Monoclinic Cs4Pb3GeSb4 from first principles

This crystal was modelled from CsSnSb (P63mc; itself a constructed crystal) by replacing Sn by Ge, then replacing 75% of the Ge by Pb in an ordered pattern.

HSE06: hybrid DFT (VASP), gave the structure
r2SCAN: meta-GGA DFT (VASP), relaxed for itself
PET-MAD-S 1.6+D3(BJ): machine-learned potential, relaxed for itself

Computing times, on virtual CPUs of a shared Intel Xeon server
Method | k-points | One run
HSE06 (VASP) | 3×3×3 | 36 min on 16 CPUs
r2SCAN (VASP) | 6×6×6 | 8.3 min on 16 CPUs
PET-MAD-S 1.6+D3(BJ) | n/a | under 1 s on 1 CPU
One run is the wall time to compute the 12-atom cell from scratch, at fixed geometry with those k-points, plus any analysis of its bands, orbitals and charges, which differs between methods. Semilocal runs correct the energies, forces and stresses of HSE06 (VASP) for a coarse k-mesh, and a single run's time leaves them out.

Spin-orbit coupling is left out of the properties listed below, though the crystal holds Pb and Sb. The HSE06 k-mesh is coarse, which can put its gap about 0.1 eV off.

The crystal is monoclinic (Cm). Its primitive cell in POSCAR format:
Cs4Pb3GeSb4
1.0
-4.5479 0 0
0 7.8526 0.0018
-2.274 -3.9299 -14.0598
Pb Ge Sb Cs
3 1 4 4
Direct
0.1062 0.8922 0.7876
0.6045 0.3945 0.791
0.3544 0.6509 0.2913
0.8564 0.1404 0.2873
0.1554 0.179 0.6892
0.657 0.6733 0.6861
0.9033 0.7829 0.1933
0.4002 0.2498 0.1997
0.9943 0.3388 0.0115
0.5012 0.8339 0.9976
0.7495 0.9241 0.501
0.2543 0.4036 0.4914

At 0 K, PET-MAD-S 1.6+D3(BJ) finds no imaginary vibration in a supercell of 48 atoms. Its HSE06 energy of mixing from CsGeSb and CsPbSb in the P63mc structure is +14 meV/atom.

Band gap (eV): HSE06 gives 0.49, r2SCAN gives 0.31
Formation energy (eV/atom): HSE06 gives −0.330, r2SCAN gives −0.409, PET-MAD-S 1.6+D3(BJ) gives −0.429
Volume per atom (Å³): HSE06 gives 41.84, r2SCAN gives 42.03, PET-MAD-S 1.6+D3(BJ) gives 40.96
Bulk modulus (GPa): PET-MAD-S 1.6+D3(BJ) gives 21

In HSE06 the gap is indirect.